Relaxed surfaces of Ca5Fe2N4 (P4/ncc)

Miller indices refer to the conventional cell with roughly a = 8.0 Å, c = 12.1 Å. A slab's termination, or an adsorbate's site, needn't be the most stable one. Unless it was free, the lattice is the bulk crystal's, which may come from another functional.

A (001) slab (20 Ca, 8 Fe and 16 N atoms), relaxed in r2SCAN:
44
Lattice="8.0329 0 0 0 8.025 0 0 0 25.1904" pbc="T T F"
Ca 5.039 0.722 7.491
Ca 7.01 3.29 7.491
Ca 3.289 5.034 7.483
Ca 0.726 7.003 7.482
N 7.589 1.046 7.722
N 4.459 2.966 7.722
N 1.041 4.466 7.72
N 2.974 7.57 7.72
Ca 2.008 2.006 8.133
Fe 7.236 0.707 9.49
Fe 4.814 3.305 9.49
Fe 0.72 4.798 9.497
Fe 3.297 7.239 9.497
Ca 6.025 6.018 10.767
N 6.926 0.43 11.285
N 5.124 3.582 11.284
N 0.426 5.123 11.284
N 3.592 6.914 11.284
Ca 4.634 1.06 11.473
Ca 7.416 2.952 11.473
Ca 2.956 4.626 11.473
Ca 1.061 7.411 11.473
Ca 6.973 0.614 13.718
Ca 5.077 3.398 13.717
Ca 0.617 5.073 13.717
Ca 3.4 6.964 13.717
N 4.442 1.111 13.906
N 7.608 2.901 13.906
N 2.909 4.443 13.906
N 1.108 7.594 13.906
Ca 2.009 2.006 14.423
Fe 4.736 0.785 15.694
Fe 7.313 3.226 15.694
Fe 3.219 4.72 15.701
Fe 0.797 7.317 15.701
Ca 6.024 6.018 17.058
N 5.058 0.454 17.47
N 6.991 3.557 17.47
N 3.573 5.058 17.469
N 0.442 6.978 17.468
Ca 7.306 1.022 17.707
Ca 4.742 2.99 17.708
Ca 1.022 4.734 17.699
Ca 2.993 7.302 17.7

A (100) slab (40 Ca, 16 Fe and 32 N atoms), relaxed in r2SCAN:
88
Lattice="8.025 0 0 0 12.4016 0 0 0 31.0858" pbc="T T F"
Ca 5.63 4.376 7.838
Ca 0.689 0.916 8.479
N 3.469 4.874 8.533
Ca 3.449 7.265 8.5
Fe 0.942 9.196 8.576
Ca 1.043 5.242 8.726
N 0.919 10.985 8.738
Ca 3.186 11.421 8.731
Fe 3.097 3.07 8.771
N 2.844 1.33 9.229
N 1.238 7.518 9.26
N 6.887 4.875 9.817
Fe 7.303 3.09 10.105
Ca 6.96 7.359 10.072
Ca 5.043 1.141 10.178
N 4.967 11.112 10.178
Fe 4.686 9.319 10.336
Ca 7.32 11.175 10.439
N 7.563 1.306 10.51
N 4.464 7.491 10.601
Ca 4.545 5.092 10.686
Ca 1.997 1.771 11.516
Ca 2.008 8.035 11.538
Ca 7.424 5.09 12.425
N 7.583 7.524 12.392
N 4.481 1.35 12.481
Ca 4.622 11.301 12.532
Ca 6.99 1.081 12.848
Fe 4.784 3.12 12.808
Fe 7.274 9.309 12.755
Ca 5.079 7.349 12.916
N 5.146 4.907 13.11
N 6.93 11.075 13.11
N 1.095 1.315 13.946
N 2.895 7.526 13.96
Ca 2.952 5.093 14.139
Ca 1.047 11.281 14.166
Fe 0.736 3.091 14.274
Fe 3.257 9.296 14.326
Ca 3.383 1.124 14.603
N 0.425 4.88 14.605
Ca 0.599 7.321 14.576
N 3.55 11.081 14.67
Ca 6.03 4.39 15.511
Ca 6.03 10.591 15.571
N 3.55 4.881 16.413
Ca 0.599 1.121 16.507
Ca 3.383 7.324 16.479
N 0.425 11.081 16.478
Fe 3.257 3.095 16.757
Fe 0.736 9.291 16.808
Ca 1.047 5.08 16.916
Ca 2.952 11.294 16.944
N 2.896 1.325 17.122
N 1.095 7.515 17.137
N 6.93 4.874 17.972
N 5.146 11.107 17.972
Ca 5.08 1.149 18.167
Ca 6.99 7.282 18.235
Fe 7.274 3.108 18.328
Fe 4.784 9.321 18.276
Ca 4.622 5.1 18.55
N 4.481 7.551 18.602
N 7.583 1.323 18.69
Ca 7.424 11.291 18.658
Ca 2.009 1.834 19.545
Ca 1.996 7.971 19.566
Ca 4.545 11.292 20.397
N 4.464 1.29 20.482
Ca 7.32 4.974 20.643
N 7.563 7.507 20.573
Fe 4.687 3.118 20.747
N 4.967 4.911 20.905
Ca 5.043 7.342 20.904
Ca 6.96 1.159 21.011
Fe 7.303 9.29 20.978
N 6.887 11.076 21.266
N 1.239 1.317 21.822
N 2.844 7.53 21.853
N 0.919 4.784 22.345
Fe 3.097 9.27 22.313
Ca 3.186 5.22 22.352
Ca 1.043 11.442 22.356
Fe 0.942 2.995 22.506
N 3.469 11.074 22.549
Ca 3.449 1.065 22.583
Ca 0.689 7.117 22.604
Ca 5.63 10.577 23.245

A (110) slab (40 Ca, 16 Fe and 32 N atoms), relaxed in r2SCAN:
88
Lattice="11.3547 0 0 0 12.4016 0 0 0 26.3747" pbc="T T F"
Ca 5.935 4.292 7.827
Ca 0.258 8.109 7.827
Fe 8.371 3.08 8.449
Fe 2.694 9.322 8.449
Ca 2.844 0.963 8.582
N 7.983 4.923 8.627
N 2.305 7.479 8.627
Ca 8.522 11.438 8.582
N 8.58 1.324 8.673
Ca 2.455 5.177 8.7
Ca 8.133 7.225 8.7
N 2.903 11.078 8.673
N 4.597 4.895 9.701
N 10.275 7.507 9.701
Ca 10.186 5.01 9.893
Ca 4.509 7.392 9.893
Ca 6.773 1.151 10.15
Fe 4.413 3.056 10.051
Fe 10.09 9.346 10.051
Ca 1.096 11.25 10.15
N 1.16 1.31 10.159
N 6.838 11.092 10.159
Ca 10.18 1.196 10.331
Ca 4.503 11.205 10.331
Fe 1.205 3.1 10.37
Fe 6.882 9.302 10.37
N 4.44 1.283 10.461
N 10.118 11.118 10.461
N 1.152 4.937 10.739
Ca 6.879 5.043 10.739
Ca 1.202 7.359 10.739
N 6.829 7.465 10.739
Ca 3.252 5.092 11.938
Ca 8.929 7.31 11.938
Ca 2.664 1.041 11.987
Ca 8.342 11.36 11.987
N 9.141 4.887 12.059
N 3.464 7.514 12.059
N 8.002 1.389 12.232
Fe 8.612 3.11 12.164
Fe 2.935 9.292 12.164
N 2.325 11.013 12.232
Ca 0.123 4.367 12.97
Ca 5.8 8.034 12.97
Ca 5.804 1.833 13.398
Ca 0.126 10.568 13.398
N 2.315 4.807 14.136
N 7.992 7.594 14.136
Fe 2.937 3.092 14.208
Fe 8.615 9.31 14.208
N 3.469 1.315 14.313
N 9.146 11.087 14.313
Ca 8.932 1.114 14.43
Ca 8.336 5.159 14.38
Ca 2.659 7.242 14.38
Ca 3.255 11.288 14.43
Ca 1.213 1.156 15.629
N 6.833 1.262 15.629
N 1.156 11.139 15.629
Ca 6.89 11.246 15.629
N 10.117 4.912 15.903
N 4.44 7.489 15.903
Fe 6.887 3.103 15.994
Ca 4.51 5.008 16.037
Ca 10.187 7.393 16.037
Fe 1.21 9.298 15.994
N 6.838 4.893 16.218
Ca 1.099 5.044 16.228
Ca 6.776 7.358 16.228
N 1.16 7.509 16.218
Fe 10.101 3.14 16.315
Fe 4.424 9.262 16.315
Ca 4.516 1.185 16.48
Ca 10.194 11.216 16.48
N 10.28 1.308 16.672
N 4.603 11.094 16.672
Ca 8.134 1.026 17.667
N 2.318 1.275 17.742
N 2.915 4.878 17.696
N 8.593 7.524 17.696
N 7.995 11.127 17.742
Ca 2.457 11.376 17.667
Ca 8.526 5.243 17.783
Ca 2.849 7.159 17.783
Fe 2.709 3.123 17.929
Fe 8.386 9.279 17.929
Ca 0.281 1.911 18.54
Ca 5.959 10.491 18.54

A (210) slab (60 Ca, 24 Fe and 48 N atoms), relaxed in r2SCAN with the first 52 atoms held:
132
Lattice="12.4016 0 0 0 17.948 0 0 0 25.8288" pbc="T T F"
Ca 1.116 13.235 10.994
N 11.081 17.042 11.018
N 11.08 6.381 11.102
Ca 1.827 9.876 11.119
Ca 8.028 9.876 11.119
N 11.08 13.372 11.135
N 11.081 2.711 11.219
Ca 1.116 6.518 11.243
Fe 9.305 6.851 11.249
Ca 1.118 2.575 11.349
Ca 5.083 7.106 11.437
N 7.522 7.292 11.406
Fe 9.298 2.573 11.666
Ca 5.085 2.378 11.936
N 4.879 4.782 11.902
N 7.522 2.409 12.131
Ca 7.316 4.812 12.097
Fe 3.104 4.617 12.367
Ca 7.318 0.084 12.596
N 4.88 17.847 12.627
Ca 11.284 4.615 12.684
Fe 3.097 0.339 12.784
Ca 11.286 0.672 12.79
N 1.321 4.48 12.814
N 1.321 0.81 12.931
N 1.321 11.767 12.898
Ca 4.374 15.262 12.914
Ca 10.574 15.262 12.914
N 1.321 8.097 13.015
Ca 11.286 11.904 13.039
Fe 3.097 12.237 13.045
Ca 11.284 7.961 13.145
Ca 7.318 12.492 13.233
N 4.88 12.677 13.202
Fe 3.104 7.959 13.462
Ca 7.316 7.764 13.732
N 7.522 10.167 13.698
N 4.879 7.795 13.927
Ca 5.085 10.198 13.892
Fe 9.298 10.003 14.163
N 7.522 5.285 14.422
Ca 5.083 5.47 14.392
Ca 1.118 10.001 14.48
Fe 9.305 5.725 14.58
Ca 1.116 6.058 14.586
N 11.081 9.865 14.61
Ca 1.827 2.7 14.71
Ca 8.028 2.7 14.71
N 11.08 6.195 14.727
N 11.08 17.153 14.693
N 11.081 13.482 14.811
Ca 1.116 17.29 14.835
Fe 9.324 14.013 7.309
Ca 1.008 13.788 7.699
N 11.084 13.776 7.699
Ca 5.241 14.009 7.744
Ca 0.978 9.767 7.817
N 7.555 14.042 7.76
Fe 9.226 9.404 7.942
N 10.987 9.651 8.152
Ca 5.181 9.469 8.261
N 4.941 11.784 8.526
Ca 7.413 11.85 8.494
N 7.555 9.42 8.683
Fe 3.109 11.751 8.691
Ca 7.231 7.138 9.019
Ca 11.184 11.849 8.973
Fe 3.089 1.631 9.141
N 4.856 7.045 9.076
Fe 3.07 7.526 9.109
Ca 11.483 7.7 9.148
N 1.279 11.696 9.063
N 1.356 8.111 9.447
Ca 11.436 1.066 9.462
N 1.361 1.219 9.485
Ca 4.374 4.551 9.506
Ca 7.239 1.712 9.615
N 4.831 2.041 9.614
N 1.346 15.111 9.577
Ca 11.265 15.162 9.561
Ca 10.379 4.469 9.768
Fe 3.163 15.038 9.796
Ca 7.428 15.091 9.815
N 4.997 14.972 10.038
Ca 5.059 17.378 10.234
N 7.495 17.467 10.279
Fe 9.294 17.32 10.599
Ca 1.242 17.161 10.73
Ca 5.171 12.679 10.762
N 7.583 12.33 10.855
Fe 9.304 12.909 11.037
Ca 1.141 13.39 14.821
Fe 9.306 17.589 14.786
N 7.545 0.092 15.013
Ca 5.094 17.913 15.031
Fe 9.304 13.272 15.292
N 4.91 15.557 15.543
Ca 5.052 13.109 15.587
Ca 7.302 15.63 15.605
N 7.533 13.114 15.831
Fe 3.129 15.421 15.988
Ca 10.333 8.09 16.1
N 4.881 10.531 16.183
Ca 7.222 10.718 16.222
Ca 11.276 15.357 16.271
N 1.37 4.428 16.356
Ca 4.434 8.021 16.351
Ca 11.407 11.504 16.386
N 1.35 11.628 16.426
Fe 3.121 10.988 16.451
N 1.349 15.192 16.484
Ca 11.475 4.804 16.649
Fe 3.085 5.005 16.695
N 4.851 5.517 16.747
Ca 11.181 0.746 16.846
N 1.284 0.786 16.807
Ca 7.234 5.36 16.823
Fe 3.113 0.74 17.149
N 7.455 3.031 17.097
N 4.939 0.649 17.348
Ca 7.389 0.65 17.341
Ca 5.181 3.035 17.544
Fe 9.271 3.08 17.496
N 11.056 2.876 17.735
Ca 1.981 13.318 17.876
Ca 0.969 2.8 18.025
N 7.575 16.023 17.953
Ca 5.16 16.351 18.003
Ca 8.014 13.75 18.058
N 11.032 16.719 18.144
Ca 0.993 16.793 18.216
Fe 9.311 16.423 18.497
